Relaxed structures: amorphous SiO2/HfO2 with an oxide layer of 75% V and 25% Ra

Each slab has the added oxide between SiO2 below and HfO2 above. Learned potentials melted, quenched and relaxed it. DFT then relaxed only its middle, for up to 12 steps.

A slab (Hf24O113Ra2Si24V6), relaxed in r2SCAN:
169
Lattice="10.5 0 0 0 10.5 0 0 0 31" pbc="T T F"
O 8.882 0.385 5.484
O 0.942 1.291 5.578
O 3.593 0.827 5.711
O 0.524 9.231 5.707
O 6.196 0.616 5.797
O 0.556 6.672 5.939
Si 10.387 0.167 6.064
O 2.601 3.229 6.22
Si 7.65 1.052 6.33
Si 2.325 1.642 6.32
O 7.774 2.646 6.277
O 9.667 4.363 6.436
O 2.803 8.039 6.443
O 5.389 7.23 6.626
Si 1.197 8.036 6.559
Si 4.857 0.524 6.695
O 7.023 5.058 6.7
O 4.294 5.002 7.031
Si 0.125 5.529 7.005
Si 8.195 3.984 7.056
Si 5.708 5.776 7.288
Si 4.173 8.086 7.304
Si 2.924 4.26 7.435
O 4.696 9.592 7.396
O 10.269 0.291 7.675
O 1.544 5.079 7.665
O 7.701 0.554 7.882
O 2.305 1.253 7.923
O 4.858 1.587 7.953
O 9.619 6.216 8.099
O 0.794 8.129 8.157
O 8.791 8.791 8.579
Si 8.999 10.402 8.585
O 8.339 3.732 8.653
Si 3.509 1.893 8.83
O 3.242 3.494 8.84
O 3.883 7.493 8.798
Si 9.894 7.629 8.835
O 5.988 5.991 8.876
Si 4.912 6.803 9.832
O 9.276 0.477 10.069
O 3.585 1.069 10.211
Si 8.639 3.669 10.233
O 10.295 7.651 10.401
O 10.213 3.396 10.551
O 5.545 8.056 10.595
O 8.353 5.193 10.799
O 1.668 9.742 10.766
O 7.765 2.459 10.866
O 4.145 5.855 10.916
O 7.015 10.237 10.853
Si 8.172 0.879 11.241
Si 2.53 0.521 11.316
Si 0.962 8.381 11.267
O 1.887 4.54 11.399
Si 6.551 8.865 11.543
O 1.58 1.806 11.571
Si 0.888 3.272 11.647
O 2.05 7.239 11.579
Si 2.784 5.812 11.805
O 7.705 7.719 11.833
Si 8.08 6.152 12.055
O 4.107 2.988 12.365
O 3.349 10.468 12.624
O 0.165 8.784 12.653
O 8.54 0.756 12.756
O 6.895 5.359 12.835
O 5.782 9.291 12.91
O 9.397 6.25 13.05
O 0.358 3.39 13.185
O 3.04 5.801 13.444
Si 4.599 10.135 13.626
V 10.037 7.696 13.832
V 4.267 2.68 13.896
O 5.152 1.131 14.098
O 0.607 0.813 14.21
Si 6.385 5.332 14.339
V 0.867 2.349 14.556
O 2.736 2.517 14.635
O 5.194 4.131 14.601
O 8.916 8.399 14.733
O 5.803 6.766 14.755
O 0.894 7.232 14.85
V 2.301 6.17 15.024
O 4.279 9.278 14.964
Ra 8.336 0.61 15.282
O 7.365 4.733 15.47
O 1.604 4.856 15.637
O 10.301 2.659 15.811
O 3.299 6.867 16.242
Hf 5.103 7.928 16.176
Hf 5.691 4.093 16.709
Ra 9.639 4.974 16.903
O 3.774 4.037 17.044
O 6.502 9.163 16.971
O 10.396 10.161 17.147
O 6.502 2.377 17.171
O 5.975 6.002 17.413
O 10.061 7.55 17.589
V 0.11 8.957 18.191
O 4.424 8.354 18.349
O 7.818 0.523 18.936
Hf 3.214 4.251 18.905
Hf 6.469 9.475 18.894
O 7.782 4.245 19.014
O 1.778 8.8 18.987
Hf 6.385 2.084 19.134
O 1.914 2.798 19.114
O 1.966 6.024 19.118
O 5.237 3.803 19.218
V 3.256 7.449 19.227
O 5.276 0.513 19.324
Hf 6.383 5.705 19.329
O 7.314 7.557 19.304
O 4.355 6.126 19.527
O 9.727 9.282 19.779
O 9.803 2.352 20.131
O 9.757 5.84 20.176
Hf 8.829 0.616 20.739
Hf 8.875 4.037 20.776
Hf 8.808 7.588 20.761
Hf 1.34 2.321 20.924
O 3.125 7.868 20.894
O 2.744 0.608 21.021
O 7.36 2.314 21.034
O 2.85 4.243 21.029
Hf 1.471 9.449 20.997
Hf 1.196 5.811 21.085
O 7.445 9.419 21.117
O 7.358 5.807 21.186
O 0.267 0.486 21.41
O 0.402 7.697 21.449
O 0.339 4.08 21.585
O 4.843 2.399 22.275
O 4.835 5.907 22.318
O 4.853 9.392 22.324
O 8.304 7.613 22.747
Hf 3.844 0.66 22.787
O 8.306 0.672 22.764
Hf 3.862 4.127 22.829
O 8.289 4.064 22.759
O 2.36 2.404 22.863
O 2.337 6.008 22.851
Hf 3.933 7.653 22.929
O 2.372 9.309 22.872
Hf 6.785 2.39 23.139
Hf 6.784 5.894 23.139
Hf 6.785 9.392 23.142
O 5.894 0.641 23.764
O 10.37 2.382 23.795
O 5.896 4.142 23.757
O 10.369 5.887 23.798
O 5.894 7.641 23.766
O 10.369 9.385 23.807
Hf 9.306 0.639 24.512
Hf 9.308 4.14 24.499
Hf 9.307 7.64 24.507
O 2.947 0.637 24.685
Hf 1.62 2.387 24.732
O 2.949 4.141 24.683
Hf 1.621 5.888 24.734
O 2.951 7.64 24.695
Hf 1.621 9.385 24.737
O 8.092 2.389 24.858
O 8.09 5.884 24.854
O 8.09 9.385 24.865
O 0.581 0.64 25.581
O 0.582 4.135 25.572
O 0.58 7.634 25.579

A slab (Hf24O113Ra2Si24V6), relaxed in r2SCAN:
169
Lattice="10.5 0 0 0 10.5 0 0 0 30" pbc="T T F"
O 8.595 2.858 5.211
O 0.786 3.398 5.387
O 10.207 0.818 5.475
O 5.875 2.416 5.532
O 2.65 5.409 5.549
O 3.262 2.797 5.685
Si 10.053 2.413 5.813
O 3.583 8.041 5.759
O 1.741 9.798 5.751
O 4.184 0.282 5.971
Si 7.246 3.088 6.112
Si 2.167 3.931 6.09
Si 4.482 1.883 6.216
O 9.866 8.601 6.169
O 5.073 6.066 6.323
Si 3.209 9.513 6.346
Si 0.245 10.005 6.285
O 7.181 4.684 6.394
Si 3.532 6.531 6.363
O 7.477 7.368 6.361
Si 6.567 6.095 6.897
Si 8.673 8.107 7.193
O 10.048 2.59 7.423
O 7.49 2.323 7.521
O 2.063 4.099 7.725
O 4.572 2.184 7.805
O 2.935 6.519 7.883
O 3.147 9.309 7.949
O 0.291 10.341 7.875
O 8.343 9.506 7.988
Si 8.811 2.454 8.443
O 6.499 6.269 8.518
O 8.938 7.068 8.462
Si 2.335 5.307 8.795
Si 9.527 10.202 8.885
O 9.021 1.149 9.332
Si 4.814 1.532 9.279
Si 7.716 6.746 9.545
Si 3.373 9.46 9.516
O 4.662 10.443 9.519
O 8.393 3.514 9.586
O 3.498 4.866 9.813
O 1.155 5.856 9.781
O 6.27 1.844 9.953
O 3.603 2.204 10.084
O 5.988 4.366 10.219
O 3.71 8.019 10.16
O 9.988 9.554 10.243
O 2.094 10.045 10.34
Si 7.02 3.183 10.421
O 7.201 7.986 10.445
O 8.345 5.726 10.685
Si 4.621 4.799 10.958
Si 0.789 9.559 11.203
Si 1.171 6.444 11.318
O 0.849 7.985 11.485
O 4.99 6.251 11.567
Si 3.46 2.29 11.685
Si 3.847 7.396 11.656
O 7.475 3.21 12.003
O 2.615 6.384 12.033
Si 7.22 8.527 11.998
O 6.258 9.864 12.017
O 1.93 2.45 12.058
O 4.28 3.66 12.084
V 8.986 4.945 12.145
O 0.097 5.594 12.186
O 4.114 0.939 12.299
O 8.711 8.721 12.526
O 3.958 8.705 12.613
O 0.647 10.389 12.589
Si 4.846 10.08 12.787
O 8.745 0.957 12.903
O 9.644 3.325 13.085
O 6.487 7.564 13.088
Si 8.244 2.407 13.247
O 8.154 5.562 13.324
Hf 0.664 1.886 13.448
Hf 9.403 9.783 14.058
O 5.025 10.374 14.367
O 7.552 2.589 14.693
V 6.697 6.784 14.699
O 10.308 0.871 14.993
O 1.754 2.407 14.983
O 7.742 9.856 15.147
O 5.914 5.403 15.161
O 0.194 8.668 15.169
O 8.132 6.895 15.462
V 6.09 9.719 15.626
O 5.786 8.005 15.81
O 9.765 3.531 16.274
O 2.571 8.033 16.326
V 8.309 2.7 16.391
Ra 4.396 3.103 16.455
V 1.254 8.907 16.498
Hf 0.627 1.904 16.66
O 5.779 0.072 16.94
O 1.645 0.078 17.064
O 8.893 1.33 17.074
O 7.146 3.43 17.445
O 1.928 3.129 17.606
Ra 6.949 6.462 17.914
O 0.581 8.517 18.114
O 5.157 4.646 18.844
O 5.363 2.041 18.903
O 0.417 1.532 18.978
O 10.476 5.106 19.033
Hf 1.517 10.131 19.269
V 6.659 3.219 19.358
Hf 1.332 3.615 19.444
Hf 0.963 6.873 19.399
O 9.15 7.338 19.539
O 2.449 5.432 19.578
O 3.321 0.183 19.653
O 6.248 8.406 19.689
O 7.909 2.189 19.752
O 7.607 4.667 19.774
O 2.496 8.286 19.841
O 2.985 3.066 20.538
Hf 4.185 4.904 20.516
Hf 4.414 1.557 20.6
Hf 4.438 8.634 20.57
Hf 9.593 1.344 20.651
Hf 9.144 5.472 20.768
Hf 7.966 8.425 20.753
O 8.399 10.338 20.805
O 10.468 3.3 21.039
O 0.578 10.396 21.005
O 5.617 3.293 21.071
O 4.833 6.728 21.054
O 0.405 6.634 21.216
O 5.354 10.333 21.214
O 7.844 6.668 21.631
O 4.279 1.514 22.774
O 9.529 1.52 22.768
O 4.275 5.018 22.771
O 9.524 5.02 22.769
O 4.277 8.518 22.774
O 9.527 8.512 22.771
O 1.554 1.513 22.97
O 6.806 1.514 22.961
O 1.552 5.015 22.974
O 6.802 5.014 22.962
O 1.554 8.508 22.973
O 6.804 8.515 22.962
Hf 0.44 3.264 23.256
Hf 5.689 3.264 23.253
Hf 0.438 6.761 23.261
Hf 5.688 6.764 23.251
Hf 0.442 10.262 23.255
Hf 5.688 10.265 23.256
Hf 3.026 1.512 24.359
Hf 8.276 1.514 24.351
Hf 3.026 5.012 24.36
Hf 8.273 5.014 24.353
Hf 3.026 8.511 24.361
Hf 8.273 8.513 24.354
O 4.319 3.263 24.725
O 9.567 3.266 24.724
O 4.322 6.764 24.728
O 9.567 6.763 24.733
O 4.319 10.266 24.731
O 9.567 10.267 24.722
O 1.877 3.263 24.786
O 7.125 3.264 24.779
O 1.879 6.761 24.792
O 7.126 6.765 24.777
O 1.877 10.26 24.784
O 7.127 10.265 24.779

A slab (Hf24O113Ra2Si24V6), relaxed in r2SCAN:
169
Lattice="10.5 0 0 0 10.5 0 0 0 30" pbc="T T F"
O 2.804 2.815 5.285
O 8.186 3.61 5.266
O 5.684 2.677 5.432
O 4.209 0.537 5.496
O 9.304 6.249 5.522
O 7.726 0.898 5.65
O 0.268 4.088 5.606
O 0.856 7.983 5.707
Si 4.201 2.12 5.858
Si 7.235 2.443 5.941
Si 9.264 4.665 5.939
O 8.827 8.846 5.949
O 6.186 9.282 5.928
O 3.549 8.567 6.016
Si 1.425 3.113 6.176
Si 9.853 7.605 6.259
Si 4.667 9.713 6.316
Si 7.643 9.903 6.341
O 0.707 1.694 6.57
Si 2.077 8.446 6.691
O 1.689 9.894 7.295
O 4.124 2.274 7.464
O 8.797 4.752 7.494
O 7.365 2.613 7.563
O 1.978 3.761 7.562
Si 0.971 0.713 7.853
O 2.145 7.383 7.924
O 10.065 7.369 7.885
O 4.688 10.034 7.905
O 7.71 10.076 7.952
Si 2.926 2.761 8.431
Si 7.881 3.848 8.48
O 10.11 0.345 8.616
O 1.993 1.491 8.86
Si 0.854 7.152 8.888
O 6.592 4.574 9.14
Si 8.716 10.272 9.202
Si 4.605 9.846 9.537
O 3.557 3.614 9.606
O 8.917 3.603 9.729
O 0.935 5.747 9.651
O 0.875 8.408 9.922
O 8.585 8.841 9.984
O 3.46 8.82 10.128
O 4.421 0.828 10.191
O 6.699 6.913 10.242
O 6.018 9.364 10.166
O 8.295 0.863 10.31
Si 6.433 5.365 10.556
Si 7.185 8.375 10.674
Si 2.099 8.468 10.991
Si 3.749 4.033 11.139
O 4.958 5.119 11.179
Si 8.974 4.071 11.295
Si 1.196 5.591 11.255
O 7.606 4.898 11.579
Si 4.856 1.388 11.658
O 6.394 1.866 11.692
O 2.322 4.535 11.689
O 1.883 7.002 11.724
Si 7.939 1.428 11.771
O 10.263 4.971 11.766
O 4.054 2.732 12.009
O 8.901 2.687 12.145
O 1.926 9.567 12.133
O 7.403 8.418 12.28
O 4.48 0.265 12.767
O 8.068 0.362 12.964
V 2.832 10.427 13.405
Si 7.705 9.406 13.528
O 2.058 1.326 13.56
O 4.514 7.304 14.534
O 8.947 8.97 14.453
O 6.378 9.325 14.49
O 4.303 4.2 14.718
O 2.928 9.607 14.862
O 2.236 5.883 14.987
V 4.08 5.634 15.407
Ra 1.532 3.028 15.517
O 10.127 7.029 15.513
V 5.729 8.028 15.505
O 5.976 6.115 15.843
O 0.669 0.207 15.926
Si 9.061 8.213 15.88
O 8.508 0.796 16.209
V 1.195 6.601 16.174
O 7.548 7.741 16.265
O 3.17 1.347 16.581
O 4.918 8.716 16.795
O 1.873 7.914 16.904
Hf 2.476 10.115 16.891
V 9.86 0.455 17.01
O 3.861 5.39 17.051
O 8.598 5.389 17.13
O 9.645 8.991 17.183
O 0.776 5.36 17.272
V 7.072 6 17.293
Ra 5.592 1.847 17.427
O 10.441 2.076 17.528
O 6.28 4.592 17.913
O 1.166 10.156 18.538
O 6.287 7.014 18.638
O 3.694 10.205 18.7
O 6.522 10.179 18.693
Hf 9.947 5.367 18.919
O 3.81 3.573 19.011
O 8.837 7.151 18.989
O 9.203 0.266 19.052
O 8.732 3.64 19.069
Hf 4.654 5.353 19.074
O 3.728 7.164 19.069
Hf 5.113 8.816 19.118
Hf 10.241 8.767 19.331
Hf 10.141 2.173 19.481
O 0.759 6.867 19.522
O 0.77 3.987 19.701
O 6.51 1.915 20.164
Hf 2.488 0.042 20.367
Hf 7.531 0.115 20.356
O 1.263 1.659 20.482
Hf 2.556 3.343 20.515
O 6.234 5.263 20.512
Hf 7.529 7.046 20.526
Hf 7.434 3.583 20.593
Hf 2.403 7.265 20.566
O 6.386 8.735 20.721
O 1.202 8.973 20.768
O 3.365 5.337 20.898
O 3.75 8.879 20.945
O 8.925 8.853 20.915
O 3.669 1.705 21.02
O 8.891 5.4 20.951
O 8.87 1.882 21.051
O 2.485 0.083 22.63
O 7.736 0.076 22.631
O 2.482 3.572 22.627
O 7.732 3.58 22.63
O 2.487 7.077 22.626
O 7.735 7.076 22.631
O 5.015 0.077 22.821
O 10.262 0.076 22.828
O 5.011 3.575 22.824
O 10.26 3.577 22.826
O 5.013 7.078 22.827
O 10.263 7.075 22.82
Hf 3.896 1.825 23.114
Hf 9.148 1.826 23.114
Hf 3.9 5.326 23.11
Hf 9.146 5.326 23.115
Hf 3.901 8.828 23.112
Hf 9.149 8.825 23.115
Hf 1.234 0.076 24.216
Hf 6.484 0.076 24.214
Hf 1.234 3.575 24.213
Hf 6.481 3.575 24.214
Hf 1.235 7.074 24.209
Hf 6.485 7.075 24.217
O 0.086 1.827 24.642
O 2.527 1.828 24.59
O 5.335 1.825 24.64
O 7.776 1.828 24.585
O 0.088 5.329 24.64
O 2.529 5.325 24.58
O 5.336 5.326 24.639
O 7.778 5.328 24.59
O 0.088 8.823 24.64
O 2.529 8.828 24.582
O 5.337 8.83 24.642
O 7.779 8.826 24.587

A slab (Hf24O113Ra2Si24V6), relaxed in r2SCAN:
169
Lattice="10.5 0 0 0 10.5 0 0 0 30" pbc="T T F"
O 7.322 1.73 5.272
O 6.641 9.567 5.351
O 9.236 10.458 5.38
O 7.495 7.1 5.538
O 0.609 8.67 5.497
O 7.77 4.581 5.59
O 1.306 0.767 5.74
Si 7.697 0.242 5.824
O 10.034 6.24 5.803
O 4.83 7.526 5.939
O 2.22 6.694 5.997
Si 0.179 10.134 6.035
Si 6.352 8.117 6.084
O 3.028 2.708 6.21
Si 7.357 3.101 6.178
Si 8.454 5.959 6.18
O 4.219 4.967 6.3
Si 0.727 7.261 6.297
Si 3.73 6.478 6.564
O 5.844 3.1 6.796
Si 1.938 1.7 6.912
Si 4.263 3.494 6.967
O 8.655 2.882 7.107
O 7.672 0.173 7.458
O 0.671 2.4 7.713
O 6.643 8.289 7.666
O 0.143 10.117 7.665
O 8.443 6.073 7.813
O 0.541 7.594 7.898
O 2.887 0.908 7.999
O 3.634 6.554 8.161
Si 9.725 2.888 8.294
Si 7.491 9.409 8.467
O 3.903 3.24 8.559
Si 0.024 8.908 8.746
O 10.012 4.357 8.929
O 3.522 9.105 9.017
O 8.932 8.934 9.06
Si 8.977 5.557 9.238
Si 2.527 10.367 9.268
Si 3.747 7.555 9.454
O 9.21 1.992 9.581
O 6.494 9.944 9.553
O 1.138 9.57 9.754
Si 3.879 2.322 9.95
O 5.339 1.675 10.145
O 7.711 4.993 10.1
O 9.647 6.724 10.181
O 2.914 1.014 10.342
O 5.151 7.501 10.259
O 2.619 7.098 10.533
Si 6.123 0.418 10.759
O 7.536 8.054 11.133
Si 8.791 1.85 11.155
O 3.587 3.293 11.209
O 7.422 1.052 11.408
Si 8.885 7.271 11.541
Si 5.963 8.238 11.47
Si 7.772 4.679 11.708
O 1.646 4.912 11.687
O 5.476 9.784 11.745
O 8.574 3.296 11.873
Si 2.502 6.261 11.892
O 9.801 0.895 11.989
O 1.24 2.387 12.05
Si 2.329 3.532 12.196
O 6.287 4.735 12.341
O 8.564 5.925 12.393
O 9.813 8.253 12.421
O 3.904 5.738 12.502
O 5.772 7.412 12.838
Si 5.393 5.873 13.088
O 1.791 7.095 13.087
V 0.451 1.323 13.268
O 2.042 0.58 13.706
O 2.777 3.604 13.804
O 0.216 5.197 14.117
V 9.53 8.804 14.107
O 10.417 2.412 14.314
O 7.986 8.771 14.426
O 10.123 10.358 14.463
V 1.059 6.452 14.551
O 5.492 5.656 14.695
V 2.868 10.248 15.003
O 4.573 10.356 14.976
O 2.439 8.673 15.141
O 10.386 7.597 15.206
O 7.053 3.468 15.258
V 2.76 3.978 15.514
O 2.26 5.668 15.698
V 5.992 4.476 15.909
O 4.333 3.69 16.146
O 1.77 3.014 16.43
O 2.592 0.426 16.586
Ra 9.084 1.948 16.67
Hf 5.069 10.491 16.949
O 6.439 9.104 17.127
O 6.455 1.422 17.195
O 6.684 5.11 17.317
Ra 1.341 8.399 17.601
Hf 2.183 1.748 18.307
O 4.192 9.293 18.441
O 4.182 1.268 18.47
O 0.676 0.366 18.601
O 0.2 3.357 18.914
O 10.358 6.429 18.875
O 2.488 6.616 18.939
O 2.758 3.581 18.989
Hf 6.13 8.505 18.957
Hf 6.273 1.81 19.142
O 5.054 6.784 19.081
O 5.44 3.645 19.182
O 8.136 2.362 19.282
Hf 6.46 5.38 19.425
Hf 1.349 5.065 19.455
O 7.638 7.271 19.466
O 6.228 10.386 19.668
O 2.457 1.169 20.298
Hf 4.104 10.353 20.284
O 8.132 4.937 20.413
Hf 9.435 3.256 20.453
Hf 9.31 6.781 20.456
Hf 3.577 7.037 20.545
O 2.494 8.993 20.473
Hf 3.967 3.564 20.618
Hf 0.847 10.339 20.571
O 10.237 8.612 20.906
O 4.982 1.743 20.981
O 0.011 5.078 21.038
O 2.702 5.171 20.989
O 5 8.561 20.98
O 10.306 1.54 21.08
O 5.168 5.209 21.051
O 1.434 3.375 22.675
O 6.683 3.38 22.668
O 1.436 6.88 22.674
O 6.684 6.876 22.666
O 1.436 10.377 22.679
O 6.685 10.377 22.668
O 4.154 3.378 22.86
O 9.408 3.379 22.868
O 4.158 6.878 22.868
O 9.406 6.881 22.863
O 4.157 10.38 22.861
O 9.41 10.378 22.868
Hf 5.273 1.63 23.148
Hf 5.271 5.127 23.15
Hf 5.274 8.63 23.148
Hf 0.025 1.629 23.16
Hf 0.021 5.131 23.154
Hf 0.026 8.628 23.159
Hf 2.687 3.376 24.258
Hf 7.934 3.378 24.255
Hf 2.687 6.878 24.259
Hf 7.934 6.877 24.253
Hf 2.692 10.377 24.259
Hf 7.937 10.376 24.254
O 1.393 1.629 24.636
O 6.641 1.63 24.621
O 1.39 5.132 24.626
O 6.637 5.128 24.625
O 1.395 8.627 24.634
O 6.642 8.629 24.622
O 3.837 1.628 24.677
O 9.082 1.628 24.681
O 3.832 5.124 24.678
O 9.08 5.13 24.677
O 3.838 8.631 24.677
O 9.083 8.626 24.681

A slab (Hf24O113Ra2Si24V6), relaxed in r2SCAN:
169
Lattice="10.5 0 0 0 10.5 0 0 0 30" pbc="T T F"
O 2.17 0.05 5.23
O 9.89 1.242 5.19
O 4.675 0.869 5.256
O 7.197 1.579 5.433
O 4.207 8.718 5.592
O 5.341 3.475 5.711
Si 0.76 0.581 5.883
Si 3.661 10.243 5.86
Si 5.706 1.906 5.975
O 4.379 6.017 5.97
O 2.787 3.875 6.072
Si 8.631 1.666 6.183
Si 4.265 4.461 6.425
Si 4.683 7.5 6.582
O 0.191 9.733 6.59
O 0.354 4.46 6.74
O 1.183 1.843 6.808
O 8.65 3.185 6.772
O 6.298 7.531 6.844
Si 1.56 3.396 7.019
O 8.454 5.859 7.147
O 8.646 0.603 7.425
Si 9.352 4.511 7.376
O 3.704 10.429 7.485
O 5.608 1.663 7.592
Si 7.62 7.162 7.731
O 8.622 8.437 7.728
Si 9.533 9.768 7.732
O 3.813 7.754 7.938
O 4.452 4.374 8.049
Si 4.726 0.668 8.515
O 2.054 3.38 8.565
O 9.582 4.357 8.972
Si 3.581 3.43 9.134
O 10.413 9.768 9.126
O 7.062 6.925 9.231
O 4.025 1.877 9.391
O 5.567 10.175 9.444
Si 3.341 7.944 9.468
O 2.662 9.434 9.544
O 2.134 7.066 10.135
Si 1.216 9.946 10.08
O 4.654 7.637 10.359
O 1.373 0.991 10.489
Si 9.872 4.176 10.525
O 3.477 4.17 10.577
Si 6.235 7.335 10.569
O 7.692 0.854 10.698
O 0.857 4.766 10.733
Si 6.437 10.286 10.826
O 9.939 2.649 11.083
O 6.822 8.747 11.167
O 8.707 4.928 11.324
O 6.619 3.35 11.51
O 1.066 9.123 11.5
Si 2.19 4.338 11.558
O 6.36 6.073 11.566
Si 0.709 1.845 11.691
V 1.421 7.11 11.822
Si 7.017 1.817 11.903
O 10.379 6.87 11.888
O 5.736 0.738 11.984
Si 7.256 4.785 12.005
O 1.819 2.903 12.248
O 2.385 5.629 12.531
O 0.192 0.746 12.797
O 7.903 1.903 13.228
O 1.814 7.95 13.432
V 1.24 9.637 13.352
O 7.397 4.81 13.596
O 2.512 10.438 13.783
O 7.778 9.842 14.225
O 5.197 8.73 14.296
Hf 9.17 0.946 14.353
O 10.425 2.675 14.738
O 10.477 9.48 14.718
O 7.238 7.106 14.888
V 6.678 8.75 14.941
Si 6.99 5.477 15.017
Ra 3.351 6.662 15.241
O 5.491 5.126 15.405
O 2.231 3.978 15.529
O 9.915 6.862 15.789
V 0.796 3.299 16.049
Si 10.375 8.403 16.023
O 8.091 4.991 16.114
O 8.68 1.284 16.162
O 4.07 0.291 16.344
Ra 4.513 2.984 16.625
O 1.367 8.315 16.643
O 6.48 9.262 16.673
Si 9.31 5.752 16.866
O 0.081 4.696 17.024
O 9.275 9.016 16.989
O 1.167 2.013 17.107
V 4.934 10.017 17.448
Hf 8.172 0.037 17.552
O 6.332 1.094 17.62
O 3.966 8.63 17.842
O 8.833 6.271 18.325
O 6.027 5.815 18.621
Hf 1.986 8.259 18.568
O 9.713 0.62 18.826
O 2.967 6.401 18.828
O 2.458 3.358 18.968
O 4.61 0.26 19.112
O 1.909 10.231 19.107
Hf 1.055 1.638 19.184
O 7.494 3.291 19.187
O 0.544 6.945 19.244
O 5.114 3.288 19.3
O 10.437 3.41 19.302
Hf 1.329 5.022 19.441
O 7.398 10.154 19.494
Hf 6.3 1.513 19.646
V 6.373 4.714 19.712
Hf 9.293 6.754 20.274
Hf 8.974 3.34 20.637
O 2.518 8.359 20.626
Hf 8.991 0.012 20.662
Hf 3.619 3.235 20.677
O 7.802 5.233 20.686
Hf 3.882 6.857 20.662
Hf 3.464 10.223 20.677
O 2.461 1.557 20.776
O 9.697 8.613 20.935
O 2.572 5.045 20.986
O 10.337 5.168 21.041
O 10.336 1.58 21.098
O 7.781 1.661 21.052
O 5.147 5.103 21.069
O 4.963 8.538 21.106
O 4.968 1.55 21.198
O 3.855 3.332 22.772
O 9.106 3.326 22.768
O 3.848 6.841 22.776
O 9.1 6.836 22.769
O 3.846 10.339 22.773
O 9.096 10.336 22.766
O 1.133 3.333 22.96
O 6.383 3.334 22.96
O 1.126 6.835 22.967
O 6.375 6.836 22.97
O 1.124 10.336 22.967
O 6.374 10.335 22.968
Hf 0.012 1.585 23.252
Hf 5.262 1.586 23.255
Hf 0.017 5.081 23.251
Hf 5.266 5.083 23.256
Hf 0.011 8.586 23.253
Hf 5.259 8.587 23.261
Hf 2.599 3.333 24.354
Hf 7.85 3.33 24.351
Hf 2.597 6.836 24.358
Hf 7.85 6.833 24.353
Hf 2.595 10.337 24.357
Hf 7.847 10.334 24.353
O 3.89 1.586 24.729
O 9.14 1.58 24.726
O 3.894 5.084 24.725
O 9.145 5.08 24.719
O 3.888 8.591 24.733
O 9.14 8.585 24.724
O 1.448 1.589 24.782
O 6.7 1.587 24.781
O 1.453 5.083 24.78
O 6.705 5.082 24.781
O 1.448 8.586 24.78
O 6.7 8.585 24.783
